Relaxed structures from a DFT study of an O vacancy near the interface of Al2O3 on Ge(001)

They can include metastable forms and reference structures, such as a clean host or a free molecule. Learned potentials proposed many of the starting structures, and made any amorphous part.

A periodic cell (Al52Ge96H4O89, charge +1, net moment 1 μB), relaxed in r2SCAN:
241
Lattice="11.3521 0 0 0 11.3521 0 0.9681 0.4424 29.8057" pbc="T T T"
O 8.522 8.82 0.124
Ge 5.077 10.57 0.448
Ge 2.113 1.935 0.487
Ge 4.441 4.186 0.483
Ge 7.528 1.418 0.703
Ge 10.659 4.883 0.726
Ge 1.148 6.53 0.813
Ge 7.538 7.47 0.911
Ge 9.926 9.741 0.911
Ge 3.392 0.316 1.893
Ge 6.028 2.93 1.932
Ge 0.352 3.026 1.898
Ge 3.131 5.715 1.966
Ge 5.875 8.806 2.018
Ge 8.926 5.852 2.119
Ge 0.298 8.471 2.061
Ge 8.814 0.079 2.226
Ge 1.796 10.125 3.224
Ge 4.505 7.247 3.348
Ge 10.332 1.573 3.397
Ge 7.387 4.418 3.374
Ge 4.673 1.595 3.505
Ge 1.799 4.293 3.468
Ge 10.253 7.239 3.632
Ge 7.377 10.011 3.572
Ge 0.402 0.141 4.782
Ge 8.842 2.986 4.792
Ge 5.977 5.856 4.79
Ge 3.115 8.681 4.77
Ge 6.013 0.136 4.927
Ge 3.2 2.942 4.913
Ge 0.364 5.745 4.879
Ge 8.818 8.646 4.983
Ge 1.768 1.522 6.295
Ge 7.451 1.574 6.281
Ge 4.594 4.431 6.26
Ge 10.252 4.37 6.264
Ge 1.734 7.246 6.25
Ge 7.382 7.204 6.312
Ge 4.547 10.053 6.251
Ge 10.289 10.114 6.259
Ge 8.869 0.16 7.695
Ge 0.309 2.954 7.676
Ge 6.006 2.996 7.675
Ge 3.163 5.835 7.671
Ge 8.836 5.785 7.684
Ge 0.304 8.649 7.674
Ge 5.965 8.656 7.684
Ge 3.168 11.454 7.702
Ge 4.586 1.552 9.1
Ge 10.263 1.568 9.127
Ge 1.728 4.4 9.086
Ge 7.432 4.38 9.104
Ge 4.56 7.245 9.1
Ge 10.23 7.226 9.112
Ge 1.725 10.055 9.087
Ge 7.408 10.079 9.09
Ge 6.026 0.165 10.537
Ge 3.11 2.936 10.506
Ge 8.823 2.963 10.536
Ge 6.007 5.826 10.463
Ge 11.666 5.813 10.534
Ge 3.117 8.642 10.498
Ge 8.8 8.648 10.526
Ge 11.691 11.49 10.497
Ge 4.575 4.396 11.812
Ge 10.263 4.351 11.945
Ge 4.523 10.085 11.866
Ge 10.239 10.116 11.878
Ge 1.698 1.524 11.999
Ge 7.449 1.564 12.013
Ge 7.36 7.218 11.951
Ge 1.709 7.272 11.966
Ge 3.182 5.777 13.242
Ge 5.941 3.043 13.301
Ge 8.833 5.781 13.317
Ge 5.877 8.675 13.296
Ge 11.627 8.765 13.342
Ge 11.558 2.865 13.449
Ge 3.148 11.434 13.387
Ge 8.957 11.511 13.41
Ge 1.804 4.315 14.625
Ge 7.358 10.096 14.601
Ge 4.653 1.497 14.721
Ge 4.473 7.214 14.737
Ge 10.192 7.309 14.677
Ge 7.449 4.331 14.768
Ge 1.639 10.157 14.904
Ge 10.124 1.626 15.139
Ge 11.762 5.879 15.815
Ge 6.455 0.506 15.974
Ge 6.25 6.062 15.974
Ge 8.555 8.576 16.024
Ge 3.099 2.793 16.089
Ge 2.768 8.359 16.134
Ge 7.937 2.484 16.356
Ge 0.556 0.433 16.553
O 7.453 7.242 16.677
O 1.485 7.061 16.819
H 11.039 5.186 16.985
O 1.758 1.903 17.075
O 6.356 3.165 17.373
O 9.09 9.495 17.384
H 5.951 11.519 17.364
O 3.552 9.12 17.463
O 3.55 3.56 17.639
O 5.741 5.862 17.704
O 8.683 2.34 18.051
O 11.686 11 18.078
O 6.454 9.161 18.186
Al 5.216 4.236 18.375
Al 1.818 3.137 18.545
Al 6.579 7.35 18.516
Al 0.965 6.767 18.569
Al 4.76 9.177 18.67
O 1.641 5.089 18.819
Al 7.023 2.445 18.963
O 11.389 3.054 18.959
Al 8.308 9.384 18.977
O 5.73 1.335 19.227
O 1.243 8.324 19.201
O 10.724 6.218 19.323
O 8.101 7.585 19.392
Al 11.656 9.773 19.364
Al 9.845 2.23 19.516
O 5.037 7.679 19.565
O 6.602 3.989 19.739
O 4.33 4.773 19.818
O 10.024 9.164 19.841
O 4.422 10.409 19.894
Al 11.189 4.584 20.002
O 7.664 10.684 20.023
O 2.448 3.005 20.214
Al 5.979 11.321 20.179
O 8.075 1.914 20.336
Al 2.671 4.916 20.328
Al 9.736 7.428 20.296
O 10.218 0.702 20.55
O 9.754 3.751 20.66
O 1.308 10.687 20.691
Al 3.052 10.471 21.041
Al 5.58 4.428 21.115
O 2.93 6.558 21.096
Al 4.492 7.485 21.239
Al 8.503 0.354 21.32
O 1.022 4.968 21.291
Al 8.382 3.161 21.581
Al 11.558 0.404 21.651
O 5.607 6.117 21.717
O 11.147 7.402 21.733
Al 2.648 2.354 21.841
O 8.746 6.879 21.788
Al 1.37 6.613 21.927
O 3.39 0.641 21.992
O 4.573 3.258 22.033
O 3.481 8.988 21.959
O 6.206 11.529 21.964
O 6.249 8.507 22.109
O 0.903 1.86 22.326
Al 7.044 6.953 22.274
O 7.287 4.261 22.378
O 8.758 1.71 22.57
O 8.441 10.399 22.653
Al 4.851 0.611 23.026
Al 10.011 7.041 23.007
Al 6.703 9.924 23.046
O 11.197 10.827 23.155
O 2.546 3.213 23.46
O 1.671 6.715 23.604
Al 3.81 9.089 23.706
Al 4.269 3.418 23.758
O 5.054 10.388 23.831
Al 0.863 2.656 24.043
O 7.356 6.505 24.015
Al 9.657 10.257 23.966
Al 7.121 4.595 24.128
O 9.617 8.39 24.111
O 4.804 1.814 24.306
Al 8.812 1.851 24.279
O 10.352 5.803 24.277
O 4.415 7.614 24.311
O 5.288 4.746 24.443
O 10.247 2.898 24.457
O 7.322 2.766 24.641
O 2.531 9.961 24.627
Al 0.981 10.836 24.555
Al 12.114 5.896 24.742
O 7.132 9.238 24.827
O 1.255 1.166 25.033
Al 8.101 7.773 25.033
O 8.987 11.593 25.016
O 0.88 4.207 25.161
Al 4.822 6.283 25.24
Al 9.91 4.389 25.438
O 11.145 9.922 25.552
O 8.125 4.721 25.723
Al 5.108 1.47 26.048
O 12.051 6.901 26.209
Al 10.822 8.206 26.153
O 6.54 0.424 26.254
Al 6.427 10.001 26.312
Al 3.23 10.073 26.342
O 3.699 0.505 26.419
Al 7.248 3.263 26.392
O 2.812 3.008 26.545
O 9.097 7.688 26.474
Al 2.109 1.382 26.713
O 3.922 5.81 26.659
O 5.517 3.063 26.82
Al 8.373 11.725 26.774
Al 0.993 3.81 26.943
O 2.79 8.419 26.934
O 4.883 9.552 26.928
O 8.459 2.189 27.018
O 10.502 4.056 27.066
O 1.67 10.912 27.205
Al 2.261 6.72 27.292
O 7.93 9.991 27.35
O 11.968 2.149 27.474
Al 3.737 4.16 27.47
Al 11.26 10.596 27.509
O 9.992 0.42 27.553
Al 10.164 2.303 27.789
O 1.957 4.992 27.813
O 10.755 8.924 27.784
Al 8.989 8.72 28.036
Al 6.506 6.803 28.381
Al 3.928 8.579 28.407
O 2.668 1.337 28.941
O 6.31 5.148 28.87
H 5.583 10.514 28.911
O 2.659 7.258 28.97
O 8.088 7.45 28.971
O 5.33 7.806 29.045
Al 2.163 11.029 28.981
H 11.071 5.086 29.14
O 4.069 3.688 29.324
O 11.791 10.86 29.329
O 3.31 9.883 29.401
O 9.682 2.587 29.469
O 7.369 0.746 29.663

A periodic cell (Al52Ge96H4O89, charge +2), relaxed in HSE06:
241
Lattice="11.3521 0 0 0 11.3521 0 0.9681 0.4424 29.8057" pbc="T T T"
O 8.553 8.857 0.128
Ge 2.077 1.929 0.462
Ge 4.36 4.094 0.545
Ge 5.065 10.553 0.475
Ge 7.495 1.407 0.704
Ge 10.675 4.896 0.711
Ge 1.168 6.549 0.753
Ge 9.95 9.78 0.9
Ge 7.647 7.538 0.999
Ge 3.373 0.318 1.889
Ge 0.351 3.037 1.898
Ge 6.006 2.892 1.97
Ge 3.112 5.718 1.979
Ge 0.314 8.479 2.036
Ge 5.9 8.819 2.058
Ge 8.822 0.101 2.225
Ge 8.974 5.85 2.155
Ge 1.796 10.128 3.223
Ge 10.334 1.591 3.403
Ge 7.38 4.424 3.368
Ge 4.514 7.244 3.357
Ge 4.654 1.57 3.531
Ge 1.788 4.296 3.478
Ge 10.294 7.253 3.645
Ge 7.404 10.031 3.595
Ge 0.401 0.145 4.78
Ge 8.838 2.995 4.793
Ge 5.981 5.855 4.797
Ge 3.118 8.686 4.769
Ge 6.015 0.134 4.949
Ge 3.197 2.946 4.922
Ge 0.378 5.751 4.901
Ge 8.838 8.649 4.991
Ge 1.763 1.525 6.299
Ge 7.452 1.585 6.289
Ge 4.596 4.432 6.266
Ge 10.247 4.377 6.269
Ge 7.387 7.208 6.312
Ge 1.748 7.253 6.263
Ge 4.548 10.047 6.261
Ge 10.298 10.123 6.267
Ge 8.871 0.166 7.699
Ge 0.305 2.957 7.679
Ge 6.005 3.001 7.683
Ge 3.172 5.839 7.681
Ge 8.833 5.79 7.691
Ge 0.309 8.655 7.68
Ge 5.968 8.654 7.69
Ge 3.169 11.457 7.704
Ge 4.585 1.556 9.103
Ge 10.263 1.571 9.134
Ge 1.728 4.402 9.086
Ge 7.429 4.386 9.113
Ge 4.566 7.246 9.112
Ge 10.23 7.232 9.112
Ge 1.727 10.061 9.095
Ge 7.409 10.083 9.09
Ge 6.027 0.169 10.536
Ge 3.107 2.939 10.508
Ge 8.82 2.966 10.539
Ge 6.008 5.83 10.478
Ge 11.665 5.816 10.53
Ge 3.115 8.643 10.503
Ge 8.797 8.651 10.526
Ge 0.342 11.496 10.506
Ge 4.567 4.398 11.818
Ge 10.264 4.354 11.941
Ge 4.522 10.091 11.862
Ge 10.237 10.116 11.876
Ge 1.7 1.532 12.008
Ge 7.446 1.566 12.013
Ge 7.365 7.224 11.96
Ge 1.699 7.274 11.967
Ge 3.161 5.773 13.244
Ge 5.941 3.047 13.3
Ge 8.841 5.781 13.318
Ge 5.872 8.681 13.291
Ge 11.619 8.764 13.346
Ge 3.155 11.439 13.387
Ge 8.954 11.509 13.403
Ge 11.553 2.874 13.452
Ge 1.78 4.329 14.649
Ge 7.349 10.107 14.595
Ge 4.654 1.509 14.72
Ge 4.463 7.212 14.719
Ge 10.193 7.303 14.693
Ge 7.465 4.322 14.76
Ge 1.647 10.15 14.893
Ge 10.14 1.603 15.126
Ge 11.766 5.905 15.882
Ge 6.238 6.053 15.937
Ge 6.47 0.533 15.966
Ge 8.531 8.564 16.006
Ge 3.08 2.788 16.083
Ge 2.771 8.357 16.134
Ge 7.995 2.48 16.335
Ge 0.569 0.414 16.538
O 7.403 7.256 16.664
O 1.505 7.075 16.878
O 1.758 1.88 17.075
H 11.054 5.231 17.074
O 6.389 3.179 17.346
H 5.969 11.52 17.349
O 3.549 9.147 17.447
O 9.066 9.437 17.397
O 3.529 3.555 17.633
O 5.696 5.862 17.656
O 8.735 2.382 18.036
O 11.667 10.968 18.051
O 6.429 9.177 18.181
Al 5.255 4.22 18.341
Al 1.855 3.11 18.545
Al 6.484 7.346 18.462
Al 1.029 6.795 18.648
Al 4.732 9.217 18.664
Al 7.084 2.487 18.939
O 1.667 5.125 18.925
Al 8.206 9.406 18.93
O 11.439 3.08 18.991
O 5.776 1.398 19.212
O 1.272 8.35 19.271
O 7.988 7.565 19.383
Al 11.648 9.778 19.357
Al 9.878 2.262 19.524
O 10.798 6.245 19.477
O 4.996 7.712 19.544
O 6.68 4.035 19.69
O 4.402 4.761 19.782
O 10.02 9.1 19.826
O 4.422 10.471 19.858
O 7.66 10.71 19.996
Al 11.314 4.576 20.095
Al 9.592 7.402 20.083
Al 5.98 11.376 20.145
O 2.484 2.988 20.204
O 8.128 1.961 20.326
Al 2.783 4.88 20.345
O 10.212 0.691 20.527
O 9.849 3.757 20.723
O 1.298 10.699 20.681
Al 3.049 10.479 21.005
Al 5.67 4.438 21.08
Al 8.496 0.37 21.306
O 3.17 6.448 21.293
Al 4.664 7.532 21.283
O 1.171 4.929 21.4
Al 11.534 0.396 21.639
Al 8.446 3.169 21.61
O 5.821 6.148 21.584
Al 2.587 2.307 21.822
O 9.046 6.974 21.755
O 3.537 9.02 21.915
O 6.234 11.554 21.922
O 3.389 0.641 21.958
O 4.623 3.278 21.977
O 6.344 8.506 22.045
Al 7.233 6.977 22.175
O 0.852 1.862 22.303
O 7.343 4.281 22.369
Al 1.85 6.248 22.372
O 8.743 1.691 22.571
O 8.455 10.392 22.641
Al 4.87 0.645 22.967
Al 6.722 9.937 23.015
O 11.804 7.027 23.051
O 11.183 10.82 23.133
Al 10.075 6.973 23.185
O 2.544 3.133 23.423
Al 4.265 3.39 23.677
Al 3.847 9.168 23.661
O 5.091 10.431 23.779
O 7.506 6.53 23.897
Al 0.831 2.658 24.039
O 2.439 5.897 24.015
Al 9.654 10.299 23.981
Al 7.037 4.66 24.111
O 4.454 7.668 24.171
O 9.643 8.408 24.177
O 4.789 1.807 24.268
Al 8.729 1.862 24.282
O 5.174 4.791 24.313
O 10.142 2.895 24.478
O 10.212 5.757 24.451
Al 0.96 10.85 24.533
O 7.249 2.802 24.604
O 2.52 9.986 24.568
Al 12.081 5.902 24.658
Al 4.044 6.139 24.79
O 7.099 9.239 24.803
O 1.209 1.173 25.009
Al 8.087 7.804 24.976
O 8.911 11.598 25.008
O 12.122 4.178 25.121
Al 9.786 4.362 25.487
O 11.092 9.975 25.521
O 7.974 4.754 25.757
Al 5.047 1.488 26.019
O 12.02 6.984 26.07
Al 10.711 8.222 26.063
O 6.484 0.449 26.24
Al 6.379 10.033 26.269
Al 3.176 10.104 26.297
O 3.636 0.533 26.392
Al 7.158 3.261 26.356
O 2.722 3.031 26.531
O 3.8 5.841 26.528
O 8.955 7.693 26.486
Al 2.043 1.403 26.691
O 5.44 3.078 26.782
O 4.826 9.568 26.831
Al 8.314 11.74 26.767
Al 0.903 3.817 26.9
O 2.724 8.447 26.874
O 8.396 2.203 26.978
O 10.422 4.058 27.093
Al 2.203 6.747 27.218
O 1.617 10.926 27.154
O 7.856 10.004 27.343
O 11.897 2.152 27.444
Al 3.614 4.23 27.405
O 9.927 0.423 27.547
Al 11.204 10.607 27.464
O 10.676 8.933 27.707
Al 10.099 2.306 27.778
O 1.855 5.03 27.757
Al 8.935 8.748 28.023
Al 3.902 8.586 28.288
Al 6.579 6.769 28.809
O 5.365 7.856 28.832
O 2.608 1.337 28.93
O 2.703 7.235 28.906
Al 2.14 11.021 28.922
O 6.342 5.116 29.016
H 5.577 10.45 28.955
O 8.148 7.459 29.06
H 11.034 5.073 29.151
O 4.005 3.712 29.298
O 3.297 9.876 29.305
O 11.774 10.839 29.279
O 9.613 2.585 29.452
O 7.334 0.734 29.688

A periodic cell (Al52Ge96H4O89, charge +1, net moment 1 μB), relaxed in HSE06:
241
Lattice="11.3521 0 0 0 11.3521 0 0.9681 0.4424 29.8057" pbc="T T T"
O 8.538 8.817 0.123
Ge 4.401 4.228 0.421
Ge 2.089 1.965 0.451
Ge 5.042 10.561 0.461
Ge 7.477 1.424 0.697
Ge 10.632 4.901 0.721
Ge 1.12 6.552 0.771
Ge 7.536 7.496 0.918
Ge 9.911 9.762 0.894
Ge 3.36 0.338 1.876
Ge 0.341 3.049 1.888
Ge 5.983 2.962 1.895
Ge 3.108 5.743 1.928
Ge 0.283 8.49 2.041
Ge 5.871 8.824 2.031
Ge 8.909 5.873 2.126
Ge 8.793 0.099 2.213
Ge 1.778 10.142 3.209
Ge 4.486 7.26 3.331
Ge 10.316 1.592 3.381
Ge 1.788 4.323 3.448
Ge 7.36 4.429 3.354
Ge 4.649 1.62 3.484
Ge 10.245 7.26 3.625
Ge 7.365 10.035 3.575
Ge 0.382 0.154 4.767
Ge 8.82 3.001 4.774
Ge 5.955 5.867 4.775
Ge 3.099 8.698 4.754
Ge 5.993 0.165 4.915
Ge 3.18 2.964 4.897
Ge 0.353 5.763 4.87
Ge 8.806 8.663 4.977
Ge 10.232 4.386 6.248
Ge 1.722 7.264 6.242
Ge 4.531 10.071 6.236
Ge 1.749 1.539 6.279
Ge 7.434 1.594 6.273
Ge 4.577 4.445 6.251
Ge 7.362 7.216 6.297
Ge 10.276 10.131 6.252
Ge 3.151 0.117 7.689
Ge 8.852 0.175 7.686
Ge 0.29 2.969 7.662
Ge 5.988 3.013 7.668
Ge 3.149 5.85 7.664
Ge 8.816 5.798 7.673
Ge 0.289 8.664 7.667
Ge 5.947 8.671 7.67
Ge 4.569 1.565 9.091
Ge 10.248 1.581 9.12
Ge 1.712 4.412 9.075
Ge 7.414 4.394 9.1
Ge 10.213 7.238 9.1
Ge 4.546 7.26 9.094
Ge 1.71 10.071 9.081
Ge 7.393 10.09 9.079
Ge 6.011 0.176 10.526
Ge 3.092 2.947 10.499
Ge 8.806 2.974 10.529
Ge 5.991 5.841 10.463
Ge 11.649 5.823 10.522
Ge 3.099 8.652 10.493
Ge 8.783 8.658 10.518
Ge 11.678 11.505 10.495
Ge 4.554 4.407 11.809
Ge 10.251 4.359 11.936
Ge 4.508 10.097 11.856
Ge 10.226 10.122 11.871
Ge 1.686 1.538 12.002
Ge 7.433 1.572 12.005
Ge 7.351 7.228 11.952
Ge 1.687 7.28 11.96
Ge 3.149 5.779 13.241
Ge 5.928 3.053 13.292
Ge 8.827 5.785 13.314
Ge 5.859 8.685 13.287
Ge 11.61 8.771 13.344
Ge 3.142 11.445 13.383
Ge 8.943 11.516 13.399
Ge 11.541 2.879 13.451
Ge 7.339 10.109 14.59
Ge 4.644 1.514 14.716
Ge 1.771 4.332 14.65
Ge 4.453 7.215 14.72
Ge 10.183 7.307 14.689
Ge 7.453 4.322 14.758
Ge 1.639 10.153 14.898
Ge 10.128 1.609 15.129
Ge 11.757 5.909 15.882
Ge 6.23 6.054 15.941
Ge 6.459 0.533 15.963
Ge 8.521 8.566 16.004
Ge 3.074 2.792 16.089
Ge 2.764 8.357 16.142
Ge 7.98 2.484 16.347
Ge 0.561 0.418 16.545
O 7.401 7.254 16.66
O 1.497 7.073 16.881
O 1.751 1.887 17.081
H 11.042 5.238 17.075
H 5.952 11.517 17.344
O 6.394 3.176 17.351
O 9.06 9.44 17.392
O 3.552 9.135 17.454
O 3.534 3.552 17.639
O 5.697 5.859 17.663
O 8.734 2.372 18.046
O 11.667 10.963 18.054
O 6.428 9.166 18.185
Al 5.26 4.217 18.357
Al 6.483 7.34 18.478
Al 1.852 3.117 18.559
Al 1.026 6.785 18.657
Al 4.733 9.206 18.677
O 1.674 5.119 18.926
Al 8.215 9.396 18.934
Al 7.086 2.475 18.951
O 11.435 3.078 19.005
O 5.783 1.377 19.201
O 1.27 8.345 19.268
O 7.999 7.555 19.376
Al 11.65 9.775 19.365
Al 9.876 2.25 19.543
O 10.799 6.235 19.489
O 5.002 7.706 19.562
O 6.669 4.022 19.692
O 4.404 4.757 19.794
O 10.022 9.089 19.823
O 4.423 10.465 19.862
O 7.665 10.7 19.995
Al 11.309 4.569 20.117
Al 9.592 7.393 20.102
O 2.484 2.985 20.214
Al 5.986 11.363 20.151
O 8.126 1.953 20.34
Al 2.786 4.879 20.359
O 10.211 0.679 20.538
O 9.847 3.745 20.741
O 1.299 10.693 20.684
Al 3.051 10.477 21.013
Al 5.676 4.427 21.101
Al 8.482 0.352 21.328
O 3.171 6.45 21.295
Al 4.673 7.528 21.31
O 1.175 4.931 21.406
Al 8.45 3.148 21.634
O 5.831 6.14 21.593
Al 11.532 0.384 21.656
Al 2.6 2.303 21.835
O 9.047 6.964 21.766
O 3.532 9.018 21.919
O 6.254 11.558 21.919
O 3.402 0.635 21.96
O 4.608 3.274 21.987
O 6.347 8.494 22.055
Al 7.238 6.968 22.209
O 0.861 1.849 22.309
O 7.326 4.252 22.37
Al 1.849 6.258 22.377
O 8.755 1.673 22.584
O 8.457 10.373 22.646
Al 4.888 0.63 22.967
O 11.802 7.036 23.052
Al 6.739 9.899 23.059
O 11.193 10.797 23.144
Al 10.065 6.979 23.216
O 2.548 3.114 23.441
Al 4.269 3.371 23.699
Al 3.846 9.162 23.667
O 5.1 10.414 23.77
O 7.519 6.497 23.912
O 2.447 5.884 24.008
Al 9.657 10.252 23.992
Al 0.833 2.64 24.056
Al 7.048 4.639 24.123
O 4.451 7.649 24.132
O 9.613 8.392 24.195
O 4.806 1.785 24.269
Al 8.748 1.838 24.299
O 5.18 4.774 24.323
O 10.24 5.727 24.439
O 10.173 2.865 24.476
Al 0.974 10.835 24.547
O 7.264 2.776 24.604
O 2.538 9.974 24.593
Al 12.095 5.887 24.66
Al 4.058 6.132 24.798
O 7.105 9.207 24.82
O 1.226 1.157 25.022
O 8.936 11.57 25.006
O 12.133 4.165 25.134
Al 8.035 7.725 25.1
Al 9.818 4.34 25.484
O 11.12 9.956 25.534
O 8.018 4.719 25.739
Al 5.092 1.447 26.02
O 12.061 6.973 26.066
Al 10.767 8.219 26.088
O 6.51 11.739 26.241
Al 6.411 9.96 26.323
Al 3.203 10.093 26.335
O 3.658 0.524 26.396
Al 7.182 3.249 26.363
O 2.735 3.032 26.543
O 3.783 5.84 26.529
O 9.083 7.653 26.5
Al 2.07 1.396 26.707
O 5.477 3.028 26.777
Al 8.336 11.707 26.76
Al 0.919 3.806 26.914
O 2.755 8.444 26.902
O 4.845 9.57 26.913
O 8.419 2.175 26.96
O 10.438 4.038 27.096
Al 2.207 6.749 27.229
O 1.638 10.924 27.182
O 7.916 9.978 27.345
Al 3.607 4.242 27.426
O 9.949 0.414 27.543
O 11.915 2.14 27.453
Al 11.226 10.601 27.484
O 10.732 8.927 27.738
Al 10.114 2.288 27.775
O 1.858 5.026 27.776
Al 8.975 8.698 28.025
Al 6.492 6.867 28.334
Al 3.898 8.581 28.374
O 6.259 5.202 28.823
O 2.622 1.349 28.932
O 2.614 7.262 28.924
H 5.552 10.48 28.932
O 8.069 7.472 29.011
O 5.285 7.814 29.045
Al 2.132 11.037 28.955
H 11.022 5.078 29.148
O 4.006 3.737 29.286
O 11.764 10.861 29.305
O 9.616 2.572 29.445
O 3.272 9.887 29.367
O 7.317 0.746 29.689
